Relaxed structures from a DFT study of Mn at the Σ5 (210)[001] symmetric tilt grain boundary in fcc Cu

They can include metastable forms and reference structures, such as a clean host or a free molecule. Learned potentials proposed many of the starting structures, and made any amorphous part.

A periodic cell (Cu179Mn, net moment 4.2 μB), relaxed in r2SCAN with the first 30 atoms held:
180
Lattice="10.727 0 0 3.5757 7.9954 0 0 0 24.6857" pbc="T T T"
Cu 2.682 3.903 0
Cu 6.257 3.903 0
Cu 9.833 3.903 0
Cu 4.47 7.901 0
Cu 8.045 7.901 0
Cu 11.621 7.901 0
Cu 4.47 2.358 1.133
Cu 8.045 2.358 1.133
Cu 11.621 2.358 1.133
Cu 6.257 6.355 1.133
Cu 9.833 6.355 1.133
Cu 13.409 6.355 1.133
Cu 2.682 0.771 1.672
Cu 6.257 0.771 1.672
Cu 9.833 0.771 1.672
Cu 4.47 4.769 1.672
Cu 8.045 4.769 1.672
Cu 11.621 4.769 1.672
Cu 2.682 0.771 23.013
Cu 6.257 0.771 23.013
Cu 9.833 0.771 23.013
Cu 4.47 4.769 23.013
Cu 8.045 4.769 23.013
Cu 11.621 4.769 23.013
Cu 4.47 2.358 23.553
Cu 8.045 2.358 23.553
Cu 11.621 2.358 23.553
Cu 6.257 6.355 23.553
Cu 9.833 6.355 23.553
Cu 13.409 6.355 23.553
Cu 2.682 3.208 2.56
Cu 6.257 3.208 2.56
Cu 9.833 3.208 2.56
Cu 4.469 7.207 2.56
Cu 8.045 7.207 2.559
Cu 11.621 7.206 2.56
Cu 0.893 1.572 3.402
Cu 4.47 1.572 3.402
Cu 8.045 1.572 3.402
Cu 2.683 5.571 3.401
Cu 6.256 5.571 3.401
Cu 9.832 5.571 3.401
Cu 11.62 3.991 4.149
Cu 4.47 3.992 4.153
Cu 8.044 3.991 4.152
Cu 6.257 7.989 4.155
Cu 9.833 7.988 4.154
Cu 13.407 7.988 4.155
Cu 2.682 2.395 4.964
Cu 6.257 2.394 4.964
Cu 9.831 2.394 4.965
Cu 4.469 6.395 4.965
Cu 8.043 6.393 4.962
Cu 11.622 6.391 4.965
Cu 0.892 0.793 5.78
Cu 4.47 0.792 5.778
Cu 8.043 0.79 5.78
Cu 2.682 4.791 5.776
Cu 6.256 4.792 5.775
Cu 9.831 4.791 5.775
Cu 11.62 3.198 6.544
Cu 4.472 3.195 6.552
Cu 8.042 3.195 6.551
Cu 6.256 7.196 6.555
Cu 9.833 7.189 6.551
Cu 13.407 7.193 6.558
Cu 2.683 1.596 7.366
Cu 6.258 1.591 7.369
Cu 9.827 1.594 7.368
Cu 4.471 5.595 7.365
Cu 8.042 5.593 7.363
Cu 11.619 5.588 7.372
Cu 0.89 0.003 8.183
Cu 2.686 4 8.168
Cu 6.257 3.995 8.172
Cu 9.825 3.999 8.167
Cu 8.052 7.992 8.173
Cu 11.614 7.987 8.179
Cu 4.479 2.412 8.932
Cu 8.036 2.412 8.934
Cu 11.618 2.423 8.921
Cu 6.257 6.422 8.933
Cu 9.831 6.411 8.936
Cu 13.407 6.409 8.937
Cu 2.682 0.788 9.77
Cu 6.255 0.777 9.788
Cu 9.829 0.777 9.775
Cu 4.49 4.788 9.761
Cu 8.023 4.795 9.762
Cu 11.617 4.775 9.786
Cu 2.723 3.258 10.62
Cu 9.787 3.257 10.619
Cu 6.258 3.207 10.664
Cu 4.478 7.208 10.658
Cu 8.033 7.218 10.654
Cu 11.619 7.206 10.664
Cu 4.452 1.629 11.216
Cu 8.059 1.622 11.216
Cu 2.698 5.636 11.216
Cu 6.257 5.62 11.22
Cu 9.81 5.643 11.214
Mn 0.893 1.688 11.299
Cu 6.25 0.055 12.345
Cu 8.043 4.044 12.342
Cu 4.472 4.051 12.345
Cu 11.614 4.13 12.339
Cu 2.699 0.009 12.37
Cu 9.816 0.008 12.368
Cu 4.466 1.573 13.484
Cu 8.044 1.567 13.483
Cu 2.676 5.565 13.488
Cu 6.269 5.557 13.489
Cu 9.819 5.569 13.483
Cu 0.891 1.503 13.597
Cu 2.658 3.149 13.999
Cu 9.849 3.148 13.999
Cu 6.258 3.154 14.018
Cu 4.473 7.124 14.035
Cu 11.603 7.148 14.027
Cu 8.052 7.155 14.038
Cu 2.708 0.717 14.943
Cu 6.255 0.729 14.918
Cu 9.802 0.712 14.94
Cu 4.465 4.711 14.91
Cu 8.051 4.712 14.915
Cu 11.613 4.724 14.917
Cu 4.468 2.368 15.755
Cu 8.043 2.366 15.754
Cu 11.617 2.381 15.794
Cu 6.26 6.356 15.758
Cu 9.829 6.359 15.759
Cu 13.403 6.357 15.758
Cu 2.682 3.948 16.507
Cu 6.256 3.946 16.507
Cu 9.827 3.947 16.511
Cu 4.468 7.948 16.505
Cu 8.054 7.943 16.521
Cu 11.608 7.941 16.519
Cu 2.684 1.554 17.328
Cu 6.256 1.554 17.323
Cu 9.826 1.553 17.328
Cu 8.043 5.547 17.323
Cu 11.618 5.545 17.323
Cu 4.469 5.55 17.316
Cu 4.47 3.162 18.134
Cu 8.042 3.159 18.136
Cu 11.619 3.164 18.149
Cu 6.256 7.159 18.133
Cu 9.831 7.154 18.14
Cu 13.407 7.157 18.132
Cu 0.892 0.761 18.909
Cu 4.47 0.762 18.913
Cu 8.042 0.76 18.913
Cu 2.683 4.759 18.909
Cu 6.255 4.759 18.908
Cu 9.83 4.757 18.912
Cu 2.683 2.37 19.726
Cu 6.256 2.37 19.725
Cu 9.831 2.369 19.727
Cu 4.469 6.368 19.72
Cu 8.042 6.367 19.724
Cu 11.621 6.366 19.724
Cu 4.47 3.972 20.533
Cu 8.043 3.972 20.534
Cu 11.621 3.973 20.538
Cu 6.257 7.97 20.532
Cu 9.832 7.969 20.535
Cu 13.408 7.969 20.532
Cu 0.894 1.557 21.286
Cu 4.47 1.557 21.287
Cu 8.044 1.557 21.287
Cu 2.684 5.555 21.285
Cu 6.256 5.556 21.285
Cu 9.832 5.555 21.286
Cu 2.683 3.201 22.127
Cu 6.257 3.201 22.127
Cu 9.832 3.2 22.126
Cu 4.47 7.198 22.125
Cu 8.045 7.198 22.126
Cu 11.621 7.197 22.126

A periodic cell (Cu180Mn, net moment 4.4 μB), relaxed in r2SCAN with the first 30 atoms held:
181
Lattice="10.727 0 0 3.5757 7.9954 0 0 0 24.6857" pbc="T T T"
Cu 2.682 3.903 0
Cu 6.257 3.903 0
Cu 9.833 3.903 0
Cu 4.47 7.901 0
Cu 8.045 7.901 0
Cu 11.621 7.901 0
Cu 4.47 2.358 1.133
Cu 8.045 2.358 1.133
Cu 11.621 2.358 1.133
Cu 6.257 6.355 1.133
Cu 9.833 6.355 1.133
Cu 13.409 6.355 1.133
Cu 2.682 0.771 1.672
Cu 6.257 0.771 1.672
Cu 9.833 0.771 1.672
Cu 4.47 4.769 1.672
Cu 8.045 4.769 1.672
Cu 11.621 4.769 1.672
Cu 2.682 0.771 23.013
Cu 6.257 0.771 23.013
Cu 9.833 0.771 23.013
Cu 4.47 4.769 23.013
Cu 8.045 4.769 23.013
Cu 11.621 4.769 23.013
Cu 4.47 2.358 23.553
Cu 8.045 2.358 23.553
Cu 11.621 2.358 23.553
Cu 6.257 6.355 23.553
Cu 9.833 6.355 23.553
Cu 13.409 6.355 23.553
Cu 2.681 3.205 2.549
Cu 6.257 3.203 2.549
Cu 9.835 3.203 2.549
Cu 4.47 7.199 2.547
Cu 8.045 7.198 2.548
Cu 11.621 7.198 2.553
Cu 0.895 1.56 3.386
Cu 4.465 1.56 3.387
Cu 8.046 1.562 3.38
Cu 2.68 5.557 3.393
Cu 6.258 5.553 3.388
Cu 9.834 5.555 3.394
Cu 4.466 3.972 4.137
Cu 8.048 3.968 4.141
Cu 11.621 3.975 4.142
Cu 6.255 7.969 4.13
Cu 9.828 7.97 4.13
Cu 13.414 7.971 4.13
Cu 2.677 2.375 4.941
Cu 6.253 2.371 4.936
Cu 9.84 2.374 4.94
Cu 4.474 6.367 4.938
Cu 8.04 6.364 4.938
Cu 11.621 6.369 4.951
Cu 0.901 0.767 5.748
Cu 4.457 0.762 5.743
Cu 8.048 0.771 5.715
Cu 6.257 4.749 5.749
Cu 2.681 4.763 5.763
Cu 9.832 4.756 5.765
Cu 8.047 3.146 6.532
Cu 4.463 3.157 6.525
Cu 11.624 3.169 6.539
Cu 6.255 7.156 6.519
Cu 9.815 7.154 6.507
Cu 13.427 7.159 6.511
Cu 6.242 1.548 7.312
Cu 2.679 1.563 7.336
Cu 9.849 1.562 7.328
Cu 4.49 5.544 7.33
Cu 8.025 5.538 7.325
Cu 11.618 5.556 7.356
Cu 11.618 7.972 8.027
Cu 6.257 3.923 8.137
Cu 8.025 7.945 8.126
Cu 4.491 7.954 8.136
Cu 9.822 3.943 8.157
Cu 2.689 3.958 8.153
Cu 8.028 2.326 8.909
Cu 4.474 2.355 8.9
Cu 11.627 2.38 8.919
Cu 6.262 6.352 8.906
Cu 9.775 6.351 8.87
Cu 13.46 6.354 8.871
Cu 2.688 0.738 9.73
Cu 6.215 0.738 9.714
Cu 9.865 0.731 9.71
Cu 4.515 4.704 9.733
Cu 8.004 4.694 9.723
Cu 11.612 4.736 9.765
Cu 11.614 7.209 10.264
Cu 9.79 3.115 10.589
Cu 2.711 3.151 10.581
Cu 4.518 7.153 10.599
Cu 8.005 7.169 10.605
Cu 6.265 3.124 10.656
Cu 0.909 1.539 11.191
Cu 8.04 1.492 11.198
Cu 4.454 1.567 11.203
Cu 6.27 5.543 11.206
Cu 9.72 5.538 11.164
Cu 2.779 5.556 11.165
Cu 6.175 0.031 12.341
Cu 9.909 0.021 12.341
Cu 8.044 3.934 12.342
Mn 11.61 3.893 12.343
Cu 4.476 3.979 12.342
Cu 11.609 6.383 12.342
Cu 6.259 7.99 12.342
Cu 0.909 1.54 13.493
Cu 8.04 1.494 13.486
Cu 4.455 1.569 13.482
Cu 6.27 5.544 13.479
Cu 9.72 5.54 13.521
Cu 2.777 5.558 13.522
Cu 6.265 3.126 14.028
Cu 9.789 3.116 14.095
Cu 2.71 3.152 14.103
Cu 4.518 7.154 14.084
Cu 8.005 7.17 14.078
Cu 11.613 7.21 14.42
Cu 11.611 4.737 14.922
Cu 2.688 0.739 14.953
Cu 6.215 0.74 14.97
Cu 9.864 0.732 14.973
Cu 4.514 4.706 14.952
Cu 8.004 4.695 14.962
Cu 8.028 2.328 15.776
Cu 4.474 2.358 15.784
Cu 11.626 2.381 15.765
Cu 6.262 6.354 15.778
Cu 9.774 6.353 15.815
Cu 13.459 6.356 15.815
Cu 6.257 3.923 16.547
Cu 9.821 3.944 16.528
Cu 2.688 3.959 16.531
Cu 4.491 7.954 16.548
Cu 8.025 7.946 16.558
Cu 11.617 7.973 16.658
Cu 2.679 1.564 17.348
Cu 11.617 5.558 17.33
Cu 6.242 1.549 17.372
Cu 9.848 1.562 17.356
Cu 4.49 5.545 17.355
Cu 8.025 5.538 17.36
Cu 11.623 3.17 18.146
Cu 8.046 3.147 18.153
Cu 4.462 3.159 18.16
Cu 6.256 7.157 18.166
Cu 9.814 7.155 18.179
Cu 13.427 7.161 18.174
Cu 0.901 0.767 18.936
Cu 4.457 0.762 18.942
Cu 6.257 4.749 18.937
Cu 2.68 4.763 18.922
Cu 9.832 4.756 18.92
Cu 8.049 0.771 18.97
Cu 2.677 2.376 19.743
Cu 6.252 2.37 19.749
Cu 9.84 2.373 19.744
Cu 4.474 6.366 19.746
Cu 8.04 6.363 19.748
Cu 11.62 6.369 19.734
Cu 4.465 3.973 20.548
Cu 8.048 3.967 20.545
Cu 11.621 3.975 20.542
Cu 6.255 7.969 20.555
Cu 9.828 7.97 20.557
Cu 13.415 7.971 20.555
Cu 0.897 1.56 21.299
Cu 4.465 1.56 21.298
Cu 8.047 1.561 21.306
Cu 2.681 5.556 21.292
Cu 6.257 5.551 21.298
Cu 9.835 5.554 21.292
Cu 2.68 3.204 22.136
Cu 6.257 3.201 22.136
Cu 9.835 3.203 22.135
Cu 4.47 7.198 22.138
Cu 8.044 7.198 22.137
Cu 11.622 7.198 22.133

A slab (Cu179Mn, net moment 4 μB), relaxed in r2SCAN with the first 30 atoms held:
180
Lattice="10.727 0 0 3.5757 7.9954 0 0 0 36.25" pbc="T T F"
Cu 2.678 0.809 16.051
Cu 6.254 0.809 16.051
Cu 9.829 0.809 16.051
Cu 4.466 4.806 16.051
Cu 8.042 4.806 16.051
Cu 11.617 4.806 16.051
Cu 4.466 2.399 16.594
Cu 8.042 2.399 16.594
Cu 11.617 2.399 16.594
Cu 6.254 6.396 16.594
Cu 9.829 6.396 16.594
Cu 13.405 6.396 16.594
Cu 2.678 3.949 17.728
Cu 6.254 3.949 17.728
Cu 9.829 3.949 17.728
Cu 4.466 7.947 17.728
Cu 8.042 7.947 17.728
Cu 11.617 7.947 17.728
Cu 4.466 2.401 18.861
Cu 8.042 2.401 18.861
Cu 11.617 2.401 18.861
Cu 6.254 6.399 18.861
Cu 9.829 6.399 18.861
Cu 13.405 6.399 18.861
Cu 2.678 0.811 19.405
Cu 6.254 0.811 19.405
Cu 9.829 0.811 19.405
Cu 4.466 4.809 19.405
Cu 8.042 4.809 19.405
Cu 11.617 4.809 19.405
Cu 0.888 1.62 6.489
Cu 4.463 1.62 6.489
Cu 8.039 1.62 6.49
Cu 2.676 5.618 6.49
Cu 6.251 5.618 6.49
Cu 9.826 5.618 6.49
Cu 2.675 3.202 7.163
Cu 6.251 3.202 7.163
Cu 9.827 3.202 7.163
Cu 4.463 7.2 7.163
Cu 8.039 7.2 7.163
Cu 11.614 7.2 7.163
Cu 2.675 0.786 7.911
Cu 6.251 0.786 7.911
Cu 9.827 0.786 7.912
Cu 4.463 4.784 7.912
Cu 8.039 4.784 7.912
Cu 11.615 4.784 7.912
Cu 4.463 2.42 8.766
Cu 8.039 2.42 8.767
Cu 11.615 2.42 8.767
Cu 6.251 6.418 8.767
Cu 9.827 6.418 8.767
Cu 13.403 6.418 8.767
Cu 0.888 0.016 9.56
Cu 4.464 0.016 9.56
Cu 8.04 0.016 9.559
Cu 2.676 4.014 9.56
Cu 6.251 4.014 9.56
Cu 9.827 4.014 9.559
Cu 2.677 1.605 10.35
Cu 6.252 1.605 10.35
Cu 9.828 1.605 10.35
Cu 4.465 5.603 10.35
Cu 8.04 5.603 10.35
Cu 11.616 5.603 10.35
Cu 4.465 3.205 11.157
Cu 8.041 3.205 11.157
Cu 11.617 3.205 11.158
Cu 6.253 7.203 11.158
Cu 9.829 7.203 11.158
Cu 13.404 7.203 11.158
Cu 0.889 0.81 11.952
Cu 4.465 0.81 11.952
Cu 8.041 0.81 11.952
Cu 2.677 4.808 11.952
Cu 6.253 4.808 11.952
Cu 9.828 4.808 11.952
Cu 2.677 2.416 12.756
Cu 6.253 2.416 12.756
Cu 9.828 2.416 12.756
Cu 4.465 6.414 12.757
Cu 8.04 6.414 12.756
Cu 11.616 6.414 12.757
Cu 2.677 0.017 13.565
Cu 6.253 0.017 13.564
Cu 9.828 0.017 13.564
Cu 4.465 4.014 13.564
Cu 8.04 4.014 13.564
Cu 11.616 4.015 13.564
Cu 0.889 1.601 14.327
Cu 4.465 1.601 14.327
Cu 8.041 1.601 14.327
Cu 2.677 5.599 14.327
Cu 6.253 5.599 14.327
Cu 9.829 5.599 14.327
Cu 2.678 3.24 15.161
Cu 6.254 3.24 15.162
Cu 9.829 3.24 15.162
Cu 4.466 7.238 15.162
Cu 8.042 7.238 15.162
Cu 11.617 7.238 15.163
Cu 2.678 3.242 20.289
Cu 6.254 3.242 20.294
Cu 9.829 3.241 20.293
Cu 4.466 7.238 20.295
Cu 8.041 7.238 20.295
Cu 11.617 7.238 20.294
Cu 0.888 1.601 21.133
Cu 4.467 1.601 21.132
Cu 8.041 1.602 21.132
Cu 2.68 5.598 21.133
Cu 6.252 5.601 21.134
Cu 9.828 5.599 21.132
Cu 2.676 0.018 21.89
Cu 6.254 0.018 21.885
Cu 9.827 0.017 21.886
Cu 4.465 4.015 21.887
Cu 8.04 4.018 21.885
Cu 11.616 4.016 21.885
Cu 2.676 2.42 22.692
Cu 6.254 2.418 22.702
Cu 9.826 2.418 22.701
Cu 4.463 6.415 22.706
Cu 8.039 6.417 22.705
Cu 11.616 6.412 22.698
Cu 0.883 0.81 23.507
Cu 4.468 0.811 23.506
Cu 8.04 0.811 23.508
Cu 2.674 4.804 23.512
Cu 6.252 4.81 23.509
Cu 9.829 4.807 23.507
Cu 4.465 3.212 24.291
Cu 8.041 3.212 24.291
Cu 11.612 3.211 24.29
Cu 6.249 7.212 24.3
Cu 9.838 7.205 24.287
Cu 13.394 7.203 24.29
Cu 2.675 1.615 25.086
Cu 6.256 1.608 25.103
Cu 9.823 1.609 25.105
Cu 4.457 5.601 25.107
Cu 8.043 5.611 25.1
Cu 11.616 5.605 25.11
Cu 4.481 0.002 25.899
Cu 8.039 0.011 25.911
Cu 2.672 3.997 25.918
Cu 6.26 4.006 25.901
Cu 9.821 4.014 25.904
Cu 4.443 7.994 25.902
Cu 4.479 2.44 26.698
Cu 8.039 2.424 26.699
Cu 11.595 2.436 26.697
Cu 6.251 6.399 26.694
Cu 9.829 6.421 26.702
Cu 13.397 6.417 26.705
Mn 2.675 0.82 27.528
Cu 6.242 0.835 27.503
Cu 9.831 0.83 27.503
Cu 4.457 4.833 27.499
Cu 8.045 4.83 27.494
Cu 11.611 4.828 27.502
Cu 6.252 3.214 28.349
Cu 11.609 7.2 28.343
Cu 2.673 3.219 28.379
Cu 9.822 3.203 28.351
Cu 4.439 7.178 28.392
Cu 8.063 7.182 28.384
Cu 0.86 1.622 29.144
Cu 4.491 1.635 29.145
Cu 8.033 1.628 29.096
Cu 2.649 5.618 29.117
Cu 6.258 5.628 29.096
Cu 9.841 5.608 29.109
Cu 2.68 0.037 29.835
Cu 6.276 0.034 29.79
Cu 9.792 0.041 29.792
Cu 8.039 4.042 29.777
Cu 11.601 4.029 29.795
Cu 4.471 4.065 29.783

A slab (Cu179Mn, net moment 4.4 μB), relaxed in r2SCAN with the first 30 atoms held:
180
Lattice="10.727 0 0 3.5757 7.9954 0 0 0 36.25" pbc="T T F"
Cu 2.678 0.809 16.051
Cu 6.254 0.809 16.051
Cu 9.829 0.809 16.051
Cu 4.466 4.806 16.051
Cu 8.042 4.806 16.051
Cu 11.617 4.806 16.051
Cu 4.466 2.399 16.594
Cu 8.042 2.399 16.594
Cu 11.617 2.399 16.594
Cu 6.254 6.396 16.594
Cu 9.829 6.396 16.594
Cu 13.405 6.396 16.594
Cu 2.678 3.949 17.728
Cu 6.254 3.949 17.728
Cu 9.829 3.949 17.728
Cu 4.466 7.947 17.728
Cu 8.042 7.947 17.728
Cu 11.617 7.947 17.728
Cu 4.466 2.401 18.861
Cu 8.042 2.401 18.861
Cu 11.617 2.401 18.861
Cu 6.254 6.399 18.861
Cu 9.829 6.399 18.861
Cu 13.405 6.399 18.861
Cu 2.678 0.811 19.405
Cu 6.254 0.811 19.405
Cu 9.829 0.811 19.405
Cu 4.466 4.809 19.405
Cu 8.042 4.809 19.405
Cu 11.617 4.809 19.405
Cu 0.888 1.621 6.49
Cu 4.463 1.621 6.49
Cu 8.039 1.621 6.49
Cu 2.675 5.619 6.49
Cu 6.251 5.619 6.489
Cu 9.827 5.619 6.49
Cu 2.675 3.203 7.163
Cu 6.251 3.203 7.163
Cu 9.827 3.203 7.163
Cu 4.463 7.2 7.163
Cu 8.039 7.2 7.163
Cu 11.614 7.201 7.163
Cu 2.675 0.787 7.912
Cu 6.251 0.787 7.912
Cu 9.827 0.787 7.912
Cu 4.463 4.785 7.912
Cu 8.039 4.785 7.912
Cu 11.614 4.785 7.912
Cu 4.463 2.421 8.767
Cu 8.039 2.421 8.767
Cu 11.615 2.421 8.767
Cu 6.251 6.419 8.767
Cu 9.827 6.419 8.767
Cu 13.403 6.419 8.767
Cu 0.888 0.017 9.56
Cu 4.464 0.017 9.56
Cu 8.04 0.017 9.56
Cu 2.676 4.015 9.56
Cu 6.252 4.015 9.56
Cu 9.827 4.015 9.56
Cu 6.252 1.606 10.35
Cu 9.828 1.606 10.35
Cu 8.04 5.604 10.35
Cu 2.677 1.606 10.35
Cu 4.465 5.604 10.35
Cu 11.616 5.604 10.35
Cu 4.465 3.206 11.158
Cu 8.041 3.206 11.157
Cu 11.616 3.206 11.157
Cu 6.253 7.203 11.158
Cu 9.829 7.204 11.158
Cu 13.404 7.203 11.158
Cu 0.889 0.811 11.952
Cu 4.465 0.811 11.952
Cu 8.041 0.811 11.952
Cu 2.677 4.809 11.952
Cu 6.253 4.809 11.952
Cu 9.828 4.809 11.952
Cu 2.677 2.417 12.757
Cu 6.253 2.417 12.756
Cu 9.828 2.417 12.756
Cu 4.465 6.414 12.757
Cu 8.041 6.415 12.756
Cu 11.616 6.415 12.757
Cu 2.677 0.018 13.564
Cu 6.253 0.017 13.564
Cu 9.828 0.017 13.564
Cu 4.465 4.015 13.564
Cu 8.041 4.015 13.564
Cu 11.616 4.015 13.564
Cu 0.889 1.602 14.327
Cu 4.465 1.602 14.327
Cu 8.041 1.602 14.327
Cu 2.677 5.599 14.327
Cu 6.253 5.6 14.326
Cu 9.829 5.599 14.327
Cu 2.678 3.241 15.162
Cu 6.254 3.241 15.162
Cu 9.829 3.241 15.161
Cu 4.466 7.239 15.162
Cu 8.042 7.239 15.162
Cu 11.617 7.238 15.162
Cu 2.678 3.241 20.293
Cu 6.254 3.24 20.293
Cu 9.829 3.24 20.294
Cu 4.465 7.238 20.293
Cu 8.042 7.238 20.294
Cu 11.617 7.238 20.293
Cu 0.888 1.601 21.133
Cu 4.466 1.602 21.132
Cu 8.041 1.601 21.134
Cu 2.676 5.599 21.132
Cu 6.255 5.599 21.133
Cu 9.829 5.598 21.132
Cu 2.676 0.017 21.883
Cu 6.254 0.017 21.886
Cu 9.826 0.017 21.887
Cu 4.464 4.016 21.884
Cu 8.041 4.014 21.886
Cu 11.614 4.014 21.885
Cu 2.675 2.417 22.701
Cu 6.253 2.417 22.702
Cu 9.826 2.415 22.705
Cu 4.462 6.416 22.7
Cu 8.042 6.414 22.703
Cu 11.613 6.413 22.703
Cu 0.886 0.809 23.508
Cu 4.465 0.808 23.501
Cu 8.038 0.809 23.512
Cu 2.673 4.808 23.506
Cu 6.253 4.808 23.506
Cu 9.828 4.805 23.508
Cu 4.463 3.213 24.288
Cu 8.04 3.21 24.295
Cu 11.614 3.21 24.292
Cu 6.253 7.206 24.286
Cu 9.828 7.204 24.296
Cu 13.399 7.209 24.294
Cu 2.683 1.605 25.093
Cu 6.245 1.605 25.099
Cu 9.824 1.61 25.11
Cu 4.462 5.609 25.096
Cu 8.042 5.602 25.105
Cu 11.611 5.605 25.107
Cu 0.892 0.011 25.901
Cu 4.466 0.001 25.897
Cu 8.028 0.001 25.914
Cu 2.674 4.007 25.899
Cu 6.249 4.007 25.902
Cu 9.829 4.001 25.92
Cu 4.461 2.424 26.688
Cu 8.022 2.411 26.696
Cu 11.629 2.414 26.695
Cu 6.247 6.423 26.683
Cu 9.825 6.406 26.711
Cu 13.403 6.421 26.688
Cu 2.693 0.823 27.487
Cu 6.231 0.816 27.494
Cu 9.823 0.807 27.481
Cu 4.458 4.838 27.482
Cu 8.024 4.827 27.503
Cu 11.627 4.842 27.509
Cu 2.685 3.218 28.331
Cu 6.232 3.204 28.334
Cu 4.474 7.222 28.347
Cu 8.035 7.184 28.334
Cu 11.602 7.2 28.376
Mn 9.828 3.162 28.454
Cu 0.983 1.61 29.122
Cu 4.453 1.624 29.094
Cu 7.95 1.599 29.12
Cu 6.221 5.63 29.077
Cu 9.818 5.619 29.14
Cu 2.707 5.67 29.088
Cu 2.72 0.008 29.794
Cu 6.194 0.023 29.8
Cu 9.833 0.127 29.764
Cu 4.455 4.043 29.772
Cu 7.95 4.061 29.822
Cu 11.705 4.082 29.823
